Relaxed structures: amorphous SiO2/HfO2 with an oxide layer of 50% Ge and 50% Po

Each slab has the added oxide between SiO2 below and HfO2 above. Learned potentials melted, quenched and relaxed it. DFT then relaxed only its middle, for up to 12 steps.

A slab (Ge4Hf24O112Po4Si24), relaxed in r2SCAN:
168
Lattice="10.5 0 0 0 10.5 0 0 0 29" pbc="T T F"
O 1.223 1.496 5.099
O 0.797 4.043 5.092
O 8.543 4.627 5.068
O 10.306 6.548 5.09
O 5.775 4.204 5.329
O 3.434 2.932 5.384
O 0.224 9.252 5.428
Si 10.056 5 5.573
Si 1.808 2.898 5.708
Si 1.114 0.074 5.881
Si 7.151 4.893 5.892
O 6.842 6.506 5.924
O 2.092 7.518 5.92
O 2.669 10.062 5.934
Si 0.482 7.724 5.972
O 4.549 8.046 6.23
Si 4.738 3.371 6.286
Si 3.081 8.616 6.568
Si 5.918 7.465 6.861
O 5.706 2.26 7.057
O 0.391 0.531 7.249
O 10.038 4.964 7.204
O 1.788 3.089 7.346
O 7.397 4.171 7.339
O 6.677 8.809 7.343
O 8.363 1.619 7.434
O 4.088 4.281 7.483
O 0.072 7.45 7.548
Si 7.131 2.637 7.823
Si 9.507 0.617 8.056
O 2.691 8.867 8.133
Si 2.647 4.184 8.218
O 1.87 5.605 8.208
Si 0.286 5.98 8.228
O 5.611 6.534 8.153
O 8.942 9.605 8.161
Si 7.537 9.067 8.689
O 7.707 7.557 9.348
O 6.942 2.589 9.436
O 9.832 1.236 9.497
Si 6.205 6.944 9.624
Si 2.898 9.588 9.55
O 4.342 10.282 9.561
O 2.897 3.541 9.659
O 10.286 5.881 9.77
O 6.963 10.058 9.821
O 1.898 0.304 10.056
O 5.456 8.152 10.349
O 6.13 5.59 10.498
Si 5.496 9.879 10.657
O 9.851 3.515 10.767
O 2.742 8.482 10.754
Si 9.668 1.927 10.911
Si 6.777 2.104 10.969
Si 10.486 4.966 11.086
Si 2.767 3.751 11.237
O 5.735 0.967 11.332
O 1.533 4.749 11.489
Si 1.781 0.873 11.575
O 8.23 1.625 11.581
Si 5.633 4.801 11.792
O 0.233 1.227 11.907
O 2.616 2.256 11.885
O 6.405 3.391 11.89
O 4.055 4.473 11.859
Si 3.271 8.947 12.225
O 4.768 9.517 12.173
O 9.787 5.594 12.418
O 2.276 10.226 12.617
O 5.98 5.658 13.124
O 3.103 7.761 13.288
Si 9.776 4.892 13.892
Po 8.4 10.341 13.912
O 0.444 3.793 14.071
O 8.303 4.274 14.14
Ge 6.802 5.059 14.52
O 6.518 0.059 14.727
Po 4.534 1.58 14.687
O 0.417 0.493 14.796
Ge 3.076 7.45 14.988
O 2.874 5.738 15.124
O 10.052 5.962 15.137
O 3.436 10.438 15.083
O 8.807 8.949 15.214
O 8.621 1.317 15.329
O 5.873 3.874 15.396
O 7.127 6.584 15.4
Ge 1.767 10.119 15.535
O 1.666 8.384 15.585
O 2.977 2.605 15.811
Po 1.572 4.312 15.864
O 4.45 7.861 15.952
Ge 10.185 1.256 16.334
O 5.307 1.468 16.521
Po 9.021 7.011 16.627
Hf 7.249 0.331 16.786
O -0.001 2.894 16.944
O 1.341 0.473 17.051
Hf 5.825 7.038 17.076
O 7.133 8.74 17.402
O 9.334 0.255 17.549
O 7.502 2.209 17.534
Hf 5.861 3.429 17.457
O 4.863 5.317 17.627
O 7.562 5.81 17.672
Hf 2.916 1.722 18
O 2.187 4.033 17.975
O 10.361 5.725 18.03
O 3.567 10.38 18.286
O 4.407 2.83 18.646
O 6.679 0.325 18.762
O 0.051 8.547 18.918
Hf 0.25 3.679 19.027
O 3.016 7.164 19.018
O 5.883 7.317 19.097
O 1.371 1.892 19.238
O 6.876 3.691 19.265
Hf 3.457 5.268 19.271
Hf 0.009 0.086 19.395
Hf 7.037 8.97 19.539
O 9.454 2.172 19.57
Hf 7.553 1.876 19.681
Hf 7.084 5.678 19.745
Hf 3.427 9.021 19.666
Hf 10.314 6.785 19.792
O 8.391 7.386 19.843
O 9.052 4.92 20.183
O 1.501 4.962 20.171
O 8.685 10.184 20.23
O 5.153 5.094 20.305
O 5.247 9.506 20.329
O 1.747 9.885 20.275
O 3.502 0.952 21.86
O 7.007 0.953 21.86
O 10.495 0.956 21.865
O 0.005 6.208 21.874
O 3.511 6.207 21.866
O 7.006 6.206 21.869
O 0.003 3.682 22.063
O 3.506 3.679 22.051
O 7.005 3.678 22.06
O 0.001 8.928 22.066
O 3.502 8.927 22.059
O 7.005 8.925 22.061
Hf 1.756 4.798 22.35
Hf 5.256 4.796 22.348
Hf 1.751 10.045 22.349
Hf 5.254 10.041 22.343
Hf 8.751 10.045 22.349
Hf 8.753 4.797 22.355
Hf 0.002 2.209 23.45
Hf 3.504 2.21 23.442
Hf 7.002 2.205 23.446
Hf 0.003 7.461 23.459
Hf 3.504 7.458 23.452
Hf 7.003 7.458 23.456
O 1.751 0.917 23.816
O 5.254 0.913 23.812
O 8.749 0.914 23.823
O 1.762 6.166 23.824
O 5.255 6.163 23.825
O 8.752 6.165 23.831
O 1.757 3.358 23.872
O 5.25 3.355 23.872
O 8.751 3.357 23.88
O 1.753 8.609 23.88
O 5.253 8.607 23.876
O 8.751 8.609 23.884

A slab (Ge4Hf24O112Po4Si24), relaxed in r2SCAN:
168
Lattice="10.5 0 0 0 10.5 0 0 0 29" pbc="T T F"
O 5.078 5.465 5.111
O 4.267 8.167 5.058
O 4.216 2.88 5.186
O 3.462 0.288 5.301
O 9.48 2.924 5.498
O 1.594 2.156 5.58
O 6.843 3.628 5.55
Si 5.203 6.975 5.737
O 1.657 8.867 5.697
Si 5.261 3.991 5.811
O 6.788 7.422 5.839
Si 3.259 9.254 5.808
O 10.28 0.239 5.933
Si 3.172 1.799 5.857
O 8.656 5.58 6.02
Si 0.085 1.847 6.129
Si 8.335 3.964 6.125
O 9.494 8.159 6.069
Si 0.212 9.227 6.42
Si 8.275 7.118 6.501
O 4.516 6.729 7.177
O 4.916 3.97 7.423
O 3.715 9.208 7.378
O 3.427 1.845 7.468
O 0.013 2.103 7.731
O 8.313 3.641 7.705
O 0.502 9.185 8.039
O 8.092 7.309 8.121
Si 3.869 7.798 8.176
Si 4.4 2.756 8.396
Si 9.313 2.744 8.599
O 2.362 7.375 8.604
O 5.733 1.923 8.791
Si 1.078 8.173 9.155
O 10.398 7.115 9.4
O 8.299 1.76 9.461
O 4.741 7.897 9.523
Si 8.804 7.251 9.586
O 3.902 3.421 9.787
O 10.145 3.425 9.868
Si 6.756 1.971 9.978
O 8.322 8.558 10.456
O 1.402 8.969 10.498
O 6.449 3.427 10.62
O 8.503 5.981 10.559
O 6.378 0.721 10.929
O 5.003 5.602 10.864
O 0.626 0.837 11.017
Si 4.927 3.985 10.969
Si 4.819 7.2 10.986
Po 10.118 2.412 11.658
O 6.072 7.905 11.725
Si 1.214 9.971 11.74
O 3.492 7.524 11.851
Si 7.577 8.445 11.913
Si 8.771 5.885 12.169
O 4.526 3.41 12.396
O 2.624 10.3 12.419
Si 6.645 0.692 12.521
O 1.143 3.285 12.61
O 7.747 4.733 12.606
O 7.54 2.045 12.731
O 10.254 5.489 12.692
O 8.382 7.333 12.797
O 0.141 9.396 12.827
O 7.5 9.829 12.758
O 2.409 5.45 12.919
Si 3.038 6.887 13.29
O 5.322 0.818 13.421
Si 1.045 4.741 13.384
Si 7.585 3.471 13.58
O 1.808 7.68 13.982
O 9.077 3.311 14.215
O 4.343 7.015 14.212
Po 3.628 10.045 14.218
Hf 4.59 2.814 14.324
O 10.489 1.075 14.497
Ge 0.553 8.844 14.462
O 6.395 3.664 14.579
O 2.986 1.416 14.678
O 0.959 4.642 15.021
Si 9.326 1.982 15.137
O 3.584 4.246 15.114
O 7.858 1.332 15.383
O 1.777 9.81 15.378
O 9.832 8.557 15.606
Po 5.704 7.382 15.847
O 5.142 1.689 16.022
Hf 1.364 1.217 16.128
Ge 2.276 4.393 16.227
O 4.474 8.996 16.161
O 10.114 2.456 16.449
Ge 6.776 1.573 16.791
O 4.992 5.808 16.78
O 2.386 2.759 16.99
O 2.428 5.434 17.604
O 6.31 3.065 17.681
O 6.133 8.101 17.789
O 0.511 0.61 17.871
O 8.161 0.991 17.922
Po 9.772 8.945 17.922
O 3.139 0.403 17.961
O 5.792 0.43 17.987
O 0.529 7.304 17.974
O 8.501 7.25 18.061
Hf 4.41 2.13 18.228
O 0.434 4.058 18.23
O 8.491 4.073 18.313
Ge 4.228 5.786 18.432
O 3.566 7.5 18.395
Hf 4.49 9.304 18.373
Hf 9.725 2.387 18.516
O 4.063 4.013 18.695
Hf 9.76 5.675 18.679
O 5.864 5.791 19.352
Hf 1.784 0.48 19.597
Hf 6.895 3.898 19.551
Hf 1.977 4.016 19.567
Hf 1.87 7.474 19.616
Hf 7.063 7.54 19.557
O 0.64 9.2 19.6
Hf 7.042 0.485 19.679
O 5.786 2.145 19.904
O 0.663 2.218 19.904
O 5.825 9.255 19.939
O 8.391 9.27 19.884
O 3.127 2.133 19.964
O 0.7 5.773 20.048
O 8.368 2.225 20.111
O 3.188 5.78 20.09
O 8.335 5.811 20.139
O 3.117 9.324 20.058
O 1.996 0.502 21.727
O 7.245 0.499 21.727
O 1.996 4 21.728
O 7.243 4.001 21.728
O 1.996 7.501 21.726
O 7.246 7.497 21.726
O 4.523 0.501 21.927
O 9.776 0.498 21.926
O 4.523 4.003 21.927
O 9.773 3.995 21.927
O 4.524 7.501 21.925
O 9.774 7.498 21.924
Hf 8.662 2.246 22.212
Hf 3.413 2.252 22.211
Hf 8.663 5.747 22.211
Hf 3.412 5.752 22.212
Hf 3.413 9.25 22.211
Hf 8.664 9.249 22.211
Hf 0.752 0.496 23.314
Hf 5.998 0.499 23.314
Hf 0.749 3.995 23.314
Hf 5.998 4.001 23.315
Hf 0.748 7.497 23.313
Hf 6.001 7.499 23.313
O 2.047 2.248 23.684
O 7.293 2.248 23.683
O 10.106 2.246 23.739
O 4.853 2.253 23.739
O 10.106 5.747 23.736
O 2.047 5.751 23.685
O 4.856 5.753 23.738
O 7.297 5.752 23.686
O 2.047 9.248 23.684
O 4.855 9.249 23.738
O 10.106 9.247 23.738
O 7.296 9.252 23.683

A slab (Ge4Hf24O112Po4Si24), relaxed in r2SCAN:
168
Lattice="10.5 0 0 0 10.5 0 0 0 29" pbc="T T F"
O 6.141 0.869 5.051
O 5.346 5.989 5.23
O 4.824 8.987 5.172
O 8.602 1.873 5.338
O 6.362 3.542 5.278
O 3.577 0.885 5.672
Si 7.016 2.098 5.678
Si 4.957 0.007 5.779
O 0.947 1.643 5.812
O 10.083 3.88 5.801
Si 5.143 7.518 5.839
O 1.465 5.712 5.906
O 9.335 6.486 5.862
Si 9.977 2.309 6.147
Si 5.979 4.816 6.208
O 6.708 7.78 6.32
Si 10.425 5.354 6.358
Si 2.174 0.802 6.492
O 1.809 9.721 6.464
Si 7.979 6.825 6.738
O 3.753 7.246 6.702
O 7.331 5.355 6.927
Si 2.366 6.455 7.056
O 6.782 2.084 7.291
O 5.356 10.391 7.377
O 5.014 4.557 7.488
O 1.222 7.476 7.602
O 9.706 1.882 7.694
Si 1.21 9.049 7.811
O 10.347 5.186 7.973
Si 6.513 0.741 8.148
O 2.41 1.189 8.088
O 8.545 7.534 8.057
O 10.334 9.829 8.087
O 2.702 5.34 8.184
O 7.905 10.429 8.167
Si 9.359 0.531 8.528
Si 4.13 4.897 8.805
O 2.104 9.3 9.118
Si 2.945 0.162 9.371
Si 9.7 5.111 9.488
O 6.107 1.383 9.556
O 4.73 6.154 9.637
Si 8.039 7.573 9.608
O 6.564 8.266 9.687
O 4.383 9.857 9.749
O 9.197 3.604 9.799
O 3.949 3.659 9.826
O 8.359 5.989 9.901
O 9.582 0.955 10.06
O 0.347 5.585 10.547
Si 5.522 9.103 10.636
O 8.844 8.424 10.743
O 2.557 0.851 10.751
Si 9.226 2.348 10.81
Si 4.192 6.488 11.136
O 2.612 6.861 11.093
Si 6.322 1.405 11.164
O 7.779 2.058 11.491
Si 4.062 3.536 11.456
O 6.233 10.295 11.52
O 4.887 7.905 11.587
Si 1.179 6.388 11.684
O 5.205 2.421 11.79
O 10.389 2.741 11.859
O 4.407 5.085 11.967
O 2.636 3.118 12.093
O 0.377 7.753 12.124
Si 9.296 8.139 12.289
Po 2.387 9.89 12.399
Si 1.272 2.484 12.674
O 8.432 6.886 12.909
O 1.42 5.553 13.013
O 1.243 0.911 13.101
O 9.23 9.482 13.214
O 3.973 0.017 13.338
O 7.233 3.981 13.644
Po 8.929 5.106 13.895
O 0.98 3.226 14.098
O 7.406 0.932 14.252
O 2.288 8.906 14.374
Ge 8.537 10.163 14.723
Hf 1.798 5.188 14.962
Po 6.929 2.619 15.241
O 3.393 3.905 15.168
O 5.495 8.706 15.184
O 4.884 1.467 15.299
O 0.391 6.746 15.272
Hf 4.021 9.905 15.368
O 8.904 3.045 15.557
O 8.333 5.863 15.618
O 9.758 0.513 15.741
O 8.2 8.787 15.684
O 2.185 1.239 15.849
Hf 0.276 2.334 15.795
O 5.709 5.695 15.751
Ge 3.553 2.393 15.926
Po 0.872 8.639 15.927
Hf 6.684 7.381 16.132
O 0.462 4.403 16.243
O 2.891 6.251 16.236
O 2.635 9.171 16.823
Ge 4.423 5.853 16.94
Hf 9.721 5.94 17.276
O 4.424 0.108 17.486
O 7.275 1.106 17.496
O 4.993 7.451 17.576
O 3.418 2.451 17.674
O 0.491 7.439 17.709
O 0.514 2.085 17.764
O 7.92 6.989 17.759
Hf 2.379 0.563 18.186
O 4.694 4.731 18.229
Hf 9.256 0.73 18.258
O 0.55 10.075 18.255
Ge 5.853 0.584 18.458
O 9.831 4.627 18.677
O 8.639 9.672 19.118
O 6.001 9.49 19.226
Hf 3.876 3.383 19.439
Hf 4.255 8.188 19.415
Hf 0.557 3.307 19.485
O 2.197 4.365 19.527
Hf 7.67 8.026 19.502
Hf 0.873 8.361 19.486
O 2.738 9.613 19.508
O 5.456 1.806 19.647
O 2.47 7.165 19.844
O 2.343 1.796 19.86
O 9.557 1.788 19.872
O 9.546 7.268 19.942
O 5.88 7.074 20.005
O 0.662 3.032 21.57
O 4.156 3.035 21.568
O 7.664 3.032 21.567
O 0.661 8.282 21.565
O 4.156 8.284 21.565
O 7.664 8.282 21.562
O 0.665 0.506 21.759
O 4.164 0.509 21.759
O 7.665 0.507 21.761
O 0.667 5.754 21.761
O 4.164 5.758 21.76
O 7.666 5.756 21.754
Hf 5.916 6.874 22.046
Hf 9.416 6.873 22.048
Hf 2.414 1.627 22.052
Hf 5.915 1.624 22.051
Hf 9.416 1.624 22.052
Hf 2.414 6.875 22.051
Hf 7.666 4.29 23.147
Hf 0.664 9.537 23.15
Hf 4.163 9.541 23.149
Hf 7.665 9.537 23.148
Hf 0.665 4.289 23.154
Hf 4.164 4.292 23.151
O 2.413 2.999 23.524
O 5.913 3 23.519
O 9.415 2.997 23.523
O 2.412 8.248 23.52
O 5.914 8.248 23.514
O 9.414 8.245 23.517
O 2.415 0.19 23.579
O 5.914 0.188 23.578
O 9.415 0.187 23.579
O 2.417 5.441 23.581
O 5.917 5.44 23.575
O 9.414 5.439 23.577

A slab (Ge4Hf24O112Po4Si24), relaxed in r2SCAN:
168
Lattice="10.5 0 0 0 10.5 0 0 0 29" pbc="T T F"
O 1.266 4.502 5.08
O 0.423 7.21 5.189
O 9.204 5.132 5.257
O 2.024 1.841 5.406
O 6.231 4.824 5.445
O 7.524 7.031 5.514
O 1.295 9.807 5.473
Si 0.225 5.643 5.645
O 9.134 9.117 5.628
O 6.347 9.361 5.595
O 3.734 3.728 5.789
Si 2.143 3.384 5.909
Si 7.704 5.474 5.851
Si 0.193 8.676 5.913
O 3.873 10.435 5.997
Si 2.305 0.413 6.139
Si 7.675 8.526 6.075
Si 4.957 4.532 6.473
Si 5.14 9.681 6.67
O 4.251 5.845 7.112
O 0.579 5.734 7.238
O 7.866 5.01 7.4
O 4.654 8.32 7.409
O 1.551 3.405 7.451
O 0.396 8.59 7.505
O 2.048 0.667 7.723
O 5.615 3.677 7.69
O 7.579 8.41 7.701
O 5.914 10.472 7.872
O 7.849 2.363 8.139
Si 7.139 3.821 8.219
Si 4.088 7.032 8.199
Si 1.022 4.642 8.363
O 2.556 7.418 8.55
Si 7.001 9.549 8.695
O 10.378 1.372 8.88
Si 1.189 8.236 8.853
Si 1.317 0.678 9.148
O 8.261 10.485 9.059
Si 8.79 1.487 9.184
O 10.201 4.622 9.33
O 2.22 4.898 9.443
O 4.938 6.695 9.506
O 6.977 4.323 9.733
O 0.165 7.275 9.723
O 1.314 9.621 9.679
O 6.487 9.008 10.118
O 2.11 1.505 10.272
Si 10.151 5.878 10.403
O 8.639 2.077 10.66
O 4.578 0.162 10.766
O 8.657 5.92 11.01
Po 3.824 2.11 11.126
Si 2.229 5.001 11.111
Si 7.327 4.981 11.147
Si 4.79 6.714 11.124
Si 5.545 9.534 11.357
O 0.775 5.601 11.544
O 3.399 6.034 11.491
O 6.093 5.901 11.677
O 4.722 8.188 11.749
O 2.558 3.607 11.782
Si 8.571 2.56 12.202
O 7.434 3.761 12.203
O 9.938 3.199 12.71
O 6.377 9.968 12.671
O 3.665 1.484 13
Po 1.021 8.605 12.98
O 8.167 1.286 13.087
Si 7.008 0.44 13.822
O 2.118 7.159 13.779
O 9.852 8.427 14.024
O 1.684 10.171 13.962
O 5.927 1.54 14.32
Ge 10.069 3.995 14.313
O 9.035 5.369 14.347
Si 4.345 1.881 14.445
Po 6.918 6.233 14.544
O 1.27 4.006 14.611
O 4.987 6.989 14.762
O 4.055 3.421 14.861
O 7.553 10.091 15.089
O 6.492 4.407 15.275
O 9.464 2.73 15.436
Hf 3.082 6.976 15.512
O 3.76 0.877 15.57
Hf 2.013 0.042 15.957
Po 9.031 8.935 16.006
O 10.397 0.258 16.081
O 2.424 8.668 16.115
Hf 2.341 3.953 16.305
O 7.59 7.11 16.274
O 1.492 5.871 16.418
Si 10.224 1.852 16.541
Ge 5.219 4.152 16.486
O 3.96 5.385 16.598
O 1.33 2.152 16.662
O 4.096 2.942 17.227
O 9.413 2.062 17.943
O 6.31 4.712 17.86
O 9.633 7.479 17.913
O 8.772 9.907 17.911
O 2.653 10.449 18.003
O 5.933 10.256 18.147
O 9.472 4.966 18.153
O 6.085 2.183 18.345
Hf 7.821 6.309 18.298
O 2.75 7.214 18.312
Hf 4.319 1.116 18.353
O 2.055 4.351 18.379
Hf 0.782 6.185 18.358
O 5.771 7.239 18.37
Hf 7.691 1.046 18.59
Ge 4.242 6.639 19.008
Hf 9.585 8.937 19.592
Hf 2.394 9.136 19.623
Hf 9.645 3.609 19.653
Hf 6.08 3.738 19.652
O 0.805 7.814 19.674
O 7.798 7.835 19.688
Hf 6.006 8.936 19.669
O 3.874 2.601 19.806
O 7.869 2.601 19.948
Ge 2.311 3.437 19.898
O 0.822 2.549 19.986
O 4.39 5.19 19.981
O 7.585 5.159 20.042
O 0.662 10.241 20.073
O 4.22 10.466 20.084
O 0.57 5.186 20.16
O 4.19 7.991 20.176
O 7.693 10.354 20.163
O 2.447 4.005 21.736
O 5.951 3.996 21.739
O 9.447 4 21.736
O 5.949 9.247 21.741
O 2.442 9.251 21.736
O 9.439 9.25 21.739
O 2.448 1.275 21.937
O 5.948 1.272 21.944
O 9.445 1.275 21.94
O 2.446 6.527 21.922
O 5.944 6.521 21.929
O 9.443 6.524 21.926
Hf 0.695 0.161 22.225
Hf 4.195 0.161 22.231
Hf 7.696 0.158 22.233
Hf 0.694 5.41 22.214
Hf 4.193 5.408 22.219
Hf 7.695 5.405 22.219
Hf 2.448 2.747 23.322
Hf 5.949 2.743 23.326
Hf 9.449 2.746 23.324
Hf 2.444 7.991 23.315
Hf 5.946 7.988 23.32
Hf 9.444 7.989 23.318
O 0.696 4.035 23.687
O 4.195 4.034 23.691
O 7.699 4.033 23.694
O 0.695 6.839 23.741
O 4.192 6.839 23.745
O 7.694 6.837 23.746
O 0.69 9.28 23.69
O 4.19 9.279 23.694
O 7.693 9.277 23.699
O 0.699 1.595 23.753
O 4.197 1.595 23.758
O 7.699 1.593 23.76

A slab (Ge4Hf24O112Po4Si24), relaxed in r2SCAN:
168
Lattice="10.5 0 0 0 10.5 0 0 0 30" pbc="T T F"
O 4.432 2.27 5.483
O 1.666 3.479 5.6
O 6.175 0.134 5.768
O 9.395 3.806 5.827
O 7.003 2.709 5.901
Si 5.783 1.675 6.21
Si 3.135 2.977 6.216
O 8.606 9.774 6.152
O 7.207 5.324 6.443
O 6.801 7.912 6.425
O 0.163 8.031 6.475
Si 0.353 3.848 6.551
Si 7.929 3.869 6.553
Si 7.053 9.508 6.594
O 0.58 0.2 6.708
O 3.737 4.37 6.781
O 2.503 6.864 6.928
Si 10.016 9.482 6.891
O 2.725 1.775 7.221
O 0.433 5.36 7.168
Si 6.63 6.561 7.33
Si 0.928 6.899 7.381
Si 3.577 5.791 7.527
O 5.041 6.431 7.618
Si 1.262 1.297 7.711
O 0.365 2.667 7.698
O 5.627 1.62 7.844
O 8.175 3.65 8.14
O 6.676 9.743 8.167
O 9.646 9.429 8.459
O 7.392 6.573 8.774
Si 6.426 0.661 8.902
O 0.65 7.372 8.936
O 2.892 5.455 8.958
O 1.536 0.612 9.14
O 7.923 1.244 9.165
Si 8.128 2.83 9.527
Si 10.156 8.44 9.632
O 5.532 0.584 10.196
Si 8.12 6.407 10.205
O 6.785 3.434 10.269
O 9.402 5.409 10.348
O 9.51 2.93 10.406
O 8.876 7.837 10.436
Si 2.81 5.237 10.541
O 0.698 9.165 10.609
Si 1.627 -0.001 10.656
O 1.441 4.294 10.718
O 4.353 4.716 10.913
Si 10.312 4.227 11.005
O 3.192 10.274 11.014
Si 5.979 4.516 11.203
O 6.886 5.884 11.152
O 2.47 6.585 11.393
Si 4.654 0.302 11.512
O 0.941 0.613 12.021
O 4.47 1.732 12.295
O 5.479 9.76 12.397
O 10.187 4.282 12.635
O 8.991 9.633 12.644
O 6.033 3.893 12.695
Si 2.14 7.115 12.903
Ge 0.183 9.857 13.049
O 1.041 8.291 13.087
Si 5.178 2.701 13.376
O 3.523 7.635 13.537
O 6.54 7.6 13.622
O 1.629 5.791 13.722
Po 7.172 9.558 13.719
Si 0.691 4.448 13.888
O 1.609 3.135 14.085
O 6.192 1.802 14.278
O 4.152 3.413 14.38
Ge 4.972 7.528 14.454
O 0.401 0.058 14.663
Si 2.816 2.889 15.167
O 5.204 9.145 15.198
O 8.362 1.227 15.331
O 10.481 4.728 15.342
O 8.47 8.767 15.332
O 4.904 6.098 15.436
O 3.037 1.378 15.638
O 7.987 5.693 15.612
Si 6.878 1.783 15.761
Ge 8.432 7.262 16.231
Po 9.802 0.214 16.341
O 2.625 3.937 16.425
Hf 6.286 5.273 16.549
O 6.758 3.195 16.557
Po 4.236 10.279 16.637
O 6.212 0.664 16.695
Po 1.298 5.525 16.672
O 10.434 1.966 17.031
O 3.188 8.455 17.005
O 9.998 7.298 17.051
O 6.865 7.281 17.16
O 0.704 4.516 18.309
O 5.607 4.635 18.383
O 5.08 9.55 18.602
O 8.416 4.024 18.708
O 8.451 9.267 18.68
O 1.191 9.426 18.697
O 8.332 1.52 18.761
O 4.693 1.883 18.824
O 1.5 6.856 18.819
Hf 10.063 2.759 18.872
Hf 3.118 8.132 18.945
O 1.628 1.849 19.008
Hf 6.712 2.887 18.958
O 4.855 7.032 18.951
O 8.423 6.79 19.145
Hf 6.717 8.018 19.118
Hf 10.133 8.026 19.108
Ge 3.167 2.544 19.423
O 3.167 4.208 19.919
Hf 4.971 5.491 20.244
Hf 1.317 0.119 20.304
Hf 8.399 0.119 20.27
Hf 4.99 0.176 20.316
Hf 1.355 5.421 20.288
Hf 8.446 5.244 20.369
O 3.167 9.569 20.39
O 10.238 4.151 20.548
O 10.138 1.469 20.622
O 6.642 4.141 20.576
O 6.663 9.471 20.589
O 10.108 9.45 20.639
O 6.614 1.503 20.663
O 3.139 6.609 20.788
O 6.595 6.71 20.785
O 10.293 6.724 20.771
O 3.254 1.513 20.869
O 1.419 0.304 22.439
O 4.92 0.308 22.438
O 8.427 0.304 22.439
O 1.418 5.554 22.439
O 4.917 5.557 22.438
O 8.426 5.556 22.439
O 1.418 2.833 22.635
O 4.915 2.835 22.631
O 8.416 2.833 22.637
O 1.415 8.082 22.638
O 4.915 8.084 22.635
O 8.412 8.082 22.637
Hf 3.166 1.721 22.922
Hf 6.665 1.723 22.923
Hf 10.167 1.719 22.922
Hf 3.164 6.972 22.924
Hf 6.663 6.971 22.925
Hf 10.164 6.97 22.925
Hf 1.418 4.306 24.024
Hf 4.916 4.307 24.022
Hf 8.419 4.306 24.023
Hf 1.416 9.557 24.024
Hf 4.915 9.557 24.023
Hf 8.416 9.556 24.024
O 10.168 0.35 24.396
O 3.165 0.352 24.395
O 6.668 0.351 24.393
O 3.168 3.16 24.448
O 6.664 3.161 24.448
O 10.167 3.16 24.446
O 3.166 5.602 24.396
O 6.667 5.6 24.394
O 10.168 5.601 24.399
O 3.166 8.412 24.449
O 10.163 8.41 24.449
O 6.662 8.41 24.451
